Relaxed structures: amorphous La50Zr36Ti14 oxide

A learned potential made each cell by melting and quenching, and DFT then relaxed it at 0 K.

A cell of the glass, with its volume free (La18O63Ti5Zr13), relaxed in r2SCAN+rVV10:
99
Lattice="11.1593 0 0 0 11.1593 0 0 0 11.1593" pbc="T T T"
O 9.48 2.624 0.124
O 5.193 8.258 0.186
Zr 5.458 10.743 0.22
O 3.487 0.419 0.445
Ti 1.431 5.853 0.457
O 0.973 4.072 0.73
Zr 2.355 2.205 0.759
O 4.948 5.432 0.83
O 0.132 6.851 0.958
La 5.641 3.052 1.292
La 6.871 6.749 1.391
Zr 9.782 1.269 1.506
Ti 3.859 7.135 1.481
La 9.805 4.846 1.623
O 0.771 1.231 1.849
O 8.944 7.581 1.822
O 3.194 8.799 1.881
O 7.787 1.423 2.137
O 7.403 4.535 2.109
O 5.916 10.44 2.107
La 1.38 10.176 2.232
O 3.14 3.04 2.391
O 2.482 6.133 2.36
O 9.397 10.387 2.636
O 10.017 2.805 2.861
O 5.088 7.028 2.975
O 0.26 8.391 3.427
Zr 7.461 10.98 3.366
O 5.504 2.62 3.719
Zr 9.358 8.433 3.669
O 3.076 0.085 3.845
La 4.205 4.722 3.811
O 11.008 5.319 3.813
La 4.609 9.257 3.81
La 0.926 2.877 4.036
O 7.303 8.953 4
La 7.919 3.12 4.067
Zr 1.279 6.722 4.136
O 8.771 6.566 4.419
O 5.681 0.072 4.592
Ti 4.207 1.285 4.666
O 8.046 0.947 4.982
O 2.213 5.026 5.008
O 2.617 8.127 5.029
O 0.64 0.812 5.17
O 3.329 2.869 5.218
O 10.029 3.424 5.565
O 9.581 9.27 5.561
La 6.821 7.043 5.734
Zr 9.952 5.452 5.779
O 7.236 4.492 5.863
O 4.709 5.891 5.884
O 0.34 6.781 6.067
O 4.993 8.731 6.106
La 1.85 10.361 6.305
O 3.939 0.607 6.431
La 9.907 1.081 6.415
Ti 2.865 4.046 6.714
Zr 3.587 7.352 6.733
La 6.227 10.783 6.828
O 8.723 6.728 7.054
Zr 9.338 8.976 7.445
O 1.765 3.007 7.556
Zr 6.547 3.738 7.571
O 2.535 5.696 7.606
O 7.199 8.636 7.675
O 11.006 10.277 7.727
O 4.41 3.688 7.802
O 10.561 5.219 7.841
O 1.915 8.169 7.849
O 8.435 10.83 7.79
O 6.331 1.747 7.949
Ti 0.701 6.643 8.107
O 8.333 3.687 8.548
O 4.533 7.556 8.629
O 2.229 10.92 8.598
O 10.312 1.535 8.68
O 6.443 5.422 8.764
La 3.783 1.515 8.852
O 10.407 7.737 8.854
Zr 8.574 5.77 8.95
O 4.956 10.264 9.29
Zr 0.371 0.105 9.529
La 11.066 3.571 9.503
Zr 6.269 8.471 9.469
La 4.157 5.322 9.638
La 8.123 1.185 9.66
O 1.16 5.768 9.721
La 2.914 9.026 9.894
O 1.38 1.753 10.148
O 7.777 7.305 10.238
O 9.573 5.294 10.549
O 7.25 10 10.526
O 3.75 3.162 10.689
O 6.056 1.419 10.895
O 9.881 11.1 10.932
O 2.925 6.88 11.027
O 0.914 9.723 10.968
La 9.784 8.628 11.122

A cell of the glass, with its volume free (La18O63Ti5Zr13), relaxed in r2SCAN+rVV10:
99
Lattice="11.1632 0 0 0 11.1632 0 0 0 11.1632" pbc="T T T"
O 7.363 1.751 0.109
La 0.906 8.01 0.172
O 3.401 9.264 0.175
O 1.739 4.168 0.258
O 10.927 5.902 0.293
Zr 8.878 6.626 0.311
O 7.936 4.763 0.501
O 6.579 10.414 0.644
Ti 3.54 5.074 0.657
O 5.14 6.137 0.698
O 0.748 10.625 0.71
O 3.203 1.022 0.809
Zr 8.786 3.017 0.809
O 2.533 6.552 1.022
O 9.797 8.619 1.031
O 4.717 3.405 1.091
O 9.115 0.425 1.508
La 6.028 8.346 1.621
Zr 2.605 10.418 1.783
Zr 7.024 0.597 2.049
Zr 0.772 4.649 2.099
O 7.926 6.849 2.09
O 1.384 2.462 2.246
Zr 10.428 10.245 2.16
O 10.053 3.909 2.31
Zr 3.603 2.253 2.36
La 6.347 4.885 2.48
O 7.633 2.638 2.558
O 1.195 9.104 2.629
O 4.063 9.301 2.642
O 3.153 4.583 2.693
O 5.213 1.169 2.923
O 0.536 6.411 2.966
O 6.964 10.128 3.313
La 2.802 7.352 3.364
O 2.422 0.296 3.505
O 5.267 6.872 3.563
O 10.986 0.672 3.672
La 9.552 6.792 3.867
O 9.772 9.333 3.877
Ti 1.095 1.979 4.005
O 0.957 4 4.238
O 7.831 5.138 4.3
La 9.039 3.069 4.361
O 3 2.343 4.491
La 4.634 10.504 4.554
Zr 3.219 4.366 4.805
O 5.209 4.235 4.977
La 0.682 9.885 5.088
Zr 8.131 9.982 5.109
O 7.955 0.963 5.215
O 2.418 6.12 5.339
O 2.9 8.967 5.325
O 8.194 7.87 5.458
La 6.266 6.495 5.591
O 11.045 2.46 5.734
O 10.308 5.804 5.992
O 6.272 9.577 6
La 6.125 2.42 6.417
Zr 0.412 4.394 6.441
O 4.699 0.529 6.581
O 2.429 3.745 6.615
O 9.481 10.171 6.621
O 8.228 3.398 6.69
O 0.814 0.132 6.891
O 0.446 8.524 6.992
La 2.632 7.544 7.22
La 9.531 1.288 7.336
La 2.669 1.419 7.377
O 4.284 5.78 7.621
O 7.475 6.069 7.638
La 9.323 7.726 7.599
Zr 5.97 10.374 7.895
O 4.44 2.966 8.073
O 10.393 3.759 8.059
O 7.057 0.948 8.16
Ti 8.417 4.554 8.173
Ti 3.203 4.379 8.343
O 1.423 5.512 8.306
O 4.514 8.776 8.5
O 7.509 9.292 8.533
Zr 0.436 10.011 8.507
O 1.826 3.021 9.068
O 2.077 0.001 9.245
O 7.048 3.968 9.151
O 1.913 8.679 9.25
O 10.368 0.319 9.322
O 4.696 0.079 9.382
O 9.481 5.734 9.364
La 5.834 6.251 9.487
O 10.321 8.729 9.531
Ti 3.462 9.836 9.659
Zr 0.181 4.621 9.773
O 3.974 4.743 10.011
La 5.462 2.22 10.143
La 8.536 10.18 10.385
O 10.374 3.05 10.719
O 7.405 7.644 10.666
La 1.083 1.598 10.839

A cell of the glass, with its volume free (La18O63Ti5Zr13), relaxed in r2SCAN+rVV10:
99
Lattice="11.3952 0 0 0 11.3952 0 0 0 11.3952" pbc="T T T"
O 1.435 2.687 0.12
O 10.654 4.494 0.104
Zr 1.36 4.73 0.057
O 8.569 2.605 0.158
Zr 10.998 9.253 0.318
O 7.009 8.066 0.642
O 3.092 5.404 0.875
O 6.067 5.466 1.049
La 6.587 1.689 1.125
O 0.842 11.137 1.128
O 1.431 8.685 1.263
O 4.404 8.79 1.284
O 4.492 2.973 1.472
Zr 8.964 4.249 1.491
Zr 6.053 9.889 1.55
La 2.929 1.143 1.756
O 0.815 5.583 2.084
O 5.171 0.13 2.237
O 10.359 9.245 2.338
La 2.971 7.298 2.437
O 8.356 0.618 2.51
O 10.336 3.165 2.634
O 7.407 3.496 2.594
O 9.015 5.969 2.641
Ti 0.826 10.158 2.849
La 6.907 6.869 2.914
O 1.942 2.978 3.131
Ti 0.504 4.078 3.058
O 7.268 9.377 3.229
Zr 9.147 10.535 3.513
O 4.887 5.848 3.585
O 2.248 11.061 3.554
La 4.514 3.611 3.728
La 10.733 7.132 3.833
O 11.048 11.328 3.764
O 1.251 8.571 3.899
O 4.101 8.217 4.317
La 8.386 2.483 4.489
O 0.207 4.744 4.665
O 3.454 1.802 5.013
La 1.036 1.508 5.071
O 9.739 9.043 5.071
O 6.061 2.363 5.188
O 8.381 0.068 5.33
O 6.637 7.243 5.302
Zr 4.686 6.638 5.527
La 2.771 9.619 5.597
O 3.664 4.812 5.685
La 6.864 9.711 5.865
O 8.564 4.206 6.032
Ti 4.779 1.466 6.118
O 10.291 1.958 6.096
O 10.141 6.713 6.099
O 4.939 11.034 6.385
O 1.404 11.327 6.532
Ti 10.142 8.453 6.8
La 10.844 4.271 6.865
O 3.792 7.902 6.932
La 7.872 6.146 7.078
O 0.818 8.729 7.091
Zr 9.231 0.6 7.3
O 1.625 3.007 7.264
O 8.325 8.545 7.292
O 5.425 5.906 7.424
Zr 3.051 4.294 7.523
O 1.632 5.715 7.555
O 4.374 2.246 7.758
O 10.188 10.343 7.823
O 7.414 11.265 7.969
Zr 0.86 10.596 8.321
O 9.432 4.89 8.639
Zr 1.205 7.369 8.609
O 10.49 7.446 8.575
Zr 4.766 7.431 8.676
O 2.871 10.749 8.786
O 9.291 1.823 8.86
O 5.708 9.129 9.013
La 5.325 0.024 9.088
O 0.476 0.845 9.387
O 7.696 6.993 9.442
La 2.513 1.829 9.517
La 7.832 3.373 9.482
O 3.013 7.675 9.59
La 8.193 9.352 9.702
O 3.04 4.219 9.764
O 0.782 9.194 9.923
O 0.667 6.148 10.197
O 5.285 6.058 10.15
Zr 9.958 6.127 10.165
O 5.781 2.907 10.46
O 3.721 0.494 11.046
La 2.897 9.613 10.991
O 9.791 10.655 10.988
Ti 6.852 6.543 11.072
O 8.269 5.264 11.166
O 9.722 7.854 11.197
O 6.596 10.836 11.216
La 10.611 1.412 11.3
Zr 4.638 4.422 11.337

A cell of the glass, with its volume free (La18O63Ti5Zr13), relaxed in r2SCAN+rVV10:
99
Lattice="11.1996 0 0 0 11.1996 0 0 0 11.1996" pbc="T T T"
Zr 0.873 7.002 0.142
O 6.263 7.63 0.077
O 10.199 11.146 0.093
O 2.909 7.554 0.242
Ti 6.273 4.307 0.275
O 6.641 2.546 0.522
O 4.672 5.126 0.539
O 10.02 6.981 0.505
Zr 6.584 9.505 0.67
La 2.883 3.571 0.753
La 2.319 9.863 0.798
O 2.086 1.16 0.968
O 1.081 5.351 1.249
O 7.436 5.239 1.264
O 8.984 1.811 1.363
La 10.422 3.788 1.405
O 8.464 9.472 1.455
O 6.343 0.242 1.68
O 4.807 9.443 1.778
O 0.66 8.303 1.94
Ti 7.32 1.811 2.146
La 4.494 6.857 2.241
Zr 9.672 11.062 2.155
Zr 9.814 7.671 2.413
O 4.226 1.835 2.517
Ti 4.732 0.08 2.723
Ti 1.906 1.301 2.814
O 3.29 4.906 2.753
O 9.788 5.521 2.815
O 0.36 0.208 2.859
O 0.992 2.974 2.901
O 7.854 7.392 3.071
O 2.902 10.724 3.133
Zr 7.755 5.349 3.341
O 8.193 0.577 3.414
O 7.151 3.163 3.422
O 9.801 9.535 3.569
La 1.203 5.583 3.77
O 5.867 5.71 3.975
O 2.911 7.351 4.076
O 10.833 7.342 4.317
La 0.931 9.435 4.343
O 5.575 11.083 4.313
La 4.383 3.755 4.397
La 7.48 9.345 4.351
O 2.622 1.829 4.55
O 8.422 5.599 5.301
La 7.23 1.534 5.497
O 10.735 4.689 5.598
O 5.669 8.108 5.556
La 0.791 2.634 5.659
O 2.408 4.524 5.666
O 0.628 0.247 5.869
La 3.714 0.227 5.943
Zr 3.805 7.578 5.861
O 9.519 2.028 6.001
O 5.139 2.241 5.96
O 2.674 9.272 6.084
Zr 10.1 6.951 6.169
O 8.202 7.882 6.236
O 8.201 10.696 6.15
Zr 6.684 6.303 6.36
O 4.673 5.673 6.477
Zr 9.129 4.002 6.689
O 0.938 6.824 6.731
O 10.624 9.058 6.652
O 7.102 4.136 6.815
Zr 10.131 11.074 6.871
Zr 2.185 5.368 7.536
O 5.183 10.498 7.62
O 3.341 1.366 7.888
O 1.103 3.615 7.927
O 9.608 5.666 7.931
O 3.232 7.322 7.899
La 7.232 9.451 8.011
La 5.07 3.391 8.076
La 1.45 8.814 8.112
O 6.577 7.07 8.249
O 9.688 2.942 8.397
O 0.233 10.907 8.589
O 6.446 1.637 8.691
O 8.993 11.114 8.693
O 3.438 4.822 9.038
Zr 4.778 0.394 9.3
Zr 10.906 4.355 9.301
La 1.714 1.429 9.51
O 0.868 6.091 9.457
La 4.593 6.71 9.73
O 8.898 8.735 9.688
O 6.492 4.752 9.769
La 8.319 1.835 9.937
Ti 10.185 10.036 9.896
O 3.077 10.546 9.91
La 8.286 6.499 10.144
O 4.012 2.14 10.234
O 6.308 10.454 10.177
O 0.519 8.936 10.339
O 9.36 4.317 10.612
O 0.689 3.235 10.704

A cell of the glass, with its volume free (La18O63Ti5Zr13), relaxed in r2SCAN+rVV10:
99
Lattice="11.2146 0 0 0 11.2146 0 0 0 11.2146" pbc="T T T"
O 8.295 7.441 0.054
O 3.369 5.336 0.24
O 5.962 10.134 0.178
O 10.283 4.906 0.265
O 1.72 7.539 0.352
Zr 6.217 7.986 0.355
O 10.948 10.14 0.447
O 10.934 1.754 0.749
La 8.014 4.921 0.783
Zr 9.153 9.091 1.033
La 2.215 1.219 1.225
La 6.563 1.247 1.167
O 8.628 0.114 1.348
O 3.323 10.231 1.372
O 10.537 7.547 1.566
O 5.196 7.417 1.927
O 4.757 2.914 2.085
O 7.362 8.832 2.052
La 1.147 9.104 2.095
O 8.067 2.902 2.389
La 3.701 5.688 2.44
O 2.224 3.041 2.871
O 0.962 0.026 3.003
La 10.017 0.899 3.085
O 8.044 5.559 3.129
O 9.6 9.62 3.057
O 2.855 7.814 3.235
La 4.576 9.47 3.284
O 1.444 5.697 3.466
O 3.672 0.746 3.621
La 10.257 6.464 3.57
O 6.624 10.982 3.569
Ti 4.045 2.484 3.693
Ti 7.797 9.429 3.782
O 10.259 4.051 3.901
Ti 8.462 3.685 4.002
O 5.333 5.273 4.225
Zr 1.152 3.773 4.414
O 6.23 8.414 4.524
Zr 6.84 6.463 4.71
O 0.24 8.241 4.744
O 8.644 7.79 4.776
O 8.612 2.068 4.95
O 5.618 2.266 4.864
O 0.362 1.949 5.048
Zr 1.992 7.219 4.988
O 8.552 10.586 5.202
La 1.915 0.113 5.289
O 3.057 3.45 5.271
O 3.024 9.172 5.434
Zr 6.873 0.707 5.466
O 7.932 4.743 5.586
O 0.709 5.492 5.836
Zr 9.841 9.062 6.013
O 3.325 6.438 6.223
La 5.303 4.033 6.337
O 11.157 10.521 6.526
O 5.833 10.624 6.49
O 6.171 6.488 6.722
La 10.187 1.512 6.978
La 9.78 5.189 7.129
La 4.433 8.532 7.127
O 10.08 7.504 7.296
O 7.404 1.576 7.488
La 2.251 4.742 7.53
O 2.136 0.407 7.577
O 0.262 3.467 7.643
O 8.663 9.602 7.666
O 3.942 2.88 8.123
O 6.416 4.071 8.476
O 2.484 8.156 8.534
O 9.181 3.359 8.831
O 4.232 5.788 8.81
Zr 6.37 6.136 8.776
O 8.408 6.069 8.843
La 6.844 10.68 8.808
La 0.905 9.864 8.856
O 4.462 10.549 8.927
Zr 3.278 1.14 8.984
Zr 8.851 8.091 9.022
Ti 7.58 2.695 9.068
O 6.633 8.174 9.111
O 10.794 0.848 9.155
O 1.212 5.61 9.607
O 10.704 8.049 9.819
O 7.931 1.134 10.111
La 0.157 3.275 10.09
Zr 3.017 6.901 10.106
O 2.323 2.53 10.299
O 8.721 9.824 10.301
O 2.319 10.966 10.335
La 4.591 3.752 10.44
O 4.317 8.36 10.643
O 6.119 5.954 10.845
Zr 9.79 0.431 10.86
O 4.574 1.12 10.86
O 6.873 3.21 10.896
Ti 4.153 10.261 10.861
Zr 0.028 6.617 11.018

A cell of the glass, with its volume free (La18O63Ti5Zr13), relaxed in r2SCAN+rVV10:
99
Lattice="11.1577 0 0 0 11.1577 0 0 0 11.1577" pbc="T T T"
Zr 3.51 4.227 0.183
O 11.103 7.314 0.283
O 11.042 3.32 0.516
La 3.067 0.56 0.553
Ti 9.259 6.792 0.681
La 3.52 7.81 0.823
O 2.124 5.798 0.876
La 6.656 1.633 1.075
O 7.407 6.206 1.083
O 2.677 2.758 1.271
O 7.108 10.383 1.314
O 5.294 4.007 1.51
Zr 6.778 8.312 1.506
O 9.129 1.716 1.745
O 0.83 0.16 1.844
O 3.444 9.982 2.028
O 4.731 1.27 2.063
O 10.114 5.857 2.137
O 5.18 6.92 2.219
La 9.502 10.395 2.212
Zr 0.756 6.842 2.299
O 0.18 8.802 2.43
La 0.541 2.44 2.561
O 8.505 8.14 2.634
Zr 6.383 5.268 2.718
O 7.97 3.94 2.839
O 2.46 7.837 3.061
Zr 1.7 9.983 3.175
O 6.136 8.836 3.432
O 1.946 4.129 3.495
Ti 8.537 2.293 3.627
La 3.944 2.938 3.585
La 5.148 10.846 3.674
O 7.128 1.2 3.769
O 2.512 0.843 3.858
O 10.052 1.511 4.228
O 5.133 4.854 4.322
O 7.274 6.338 4.306
O 0.408 6.397 4.349
La 9.407 5.553 4.4
O 9.126 9.994 4.447
La 4.346 7.324 4.528
Zr 7.779 8.5 4.675
O 1.022 9.979 5.12
O 10.858 3.879 5.324
Zr 1.54 4.82 5.304
O 8.008 3.104 5.39
O 4.931 1.327 5.489
O 4.011 9.639 5.508
O 6.876 10.356 5.646
O 2.567 6.517 5.778
O 9.352 7.651 5.872
O 3.09 3.56 5.971
La 2.583 0.621 6.122
Zr 6.892 1.379 6.135
O 6.154 7.806 6.118
La 0.836 7.879 6.337
La 10.11 10.779 6.341
La 6.42 4.909 6.43
Zr 9.796 3.144 6.9
Zr 5.523 9.623 6.959
O 8.827 1.372 7.083
O 0.519 1.657 7.11
O 8.884 4.929 7.087
O 6.137 2.823 7.507
O 1.347 4.73 7.502
Ti 3.069 4.152 7.756
O 4.372 5.397 7.825
O 6.408 0.253 7.896
O 1.277 9.84 7.862
La 8.771 7.257 8.127
O 3.764 8.176 8.107
O 3.947 10.896 8.102
O 3.062 2.154 8.163
O 9.372 9.615 8.341
O 11.125 7.292 8.535
O 6.523 8.662 8.515
O 6.799 5.952 8.658
Ti 2.833 9.603 8.708
Zr 5.024 1.6 8.773
Ti 1.127 2.276 8.76
O 10.568 3.142 8.958
Zr 5.219 7.104 9.094
O 2.247 3.878 9.707
La 7.432 10.292 9.905
O 0.876 1.039 9.97
La 0.371 5.363 9.98
La 10.989 9.38 10.019
O 4.914 3.15 10.148
O 8.003 2.482 10.385
O 9.186 5.708 10.355
O 5.38 0.529 10.456
La 6.969 4.571 10.46
O 2.403 9.5 10.455
O 4.534 5.941 10.589
Zr 9.902 1.979 10.81
O 5.586 8.354 10.909
O 9.585 11.108 10.854
O 8.598 8.398 11.097
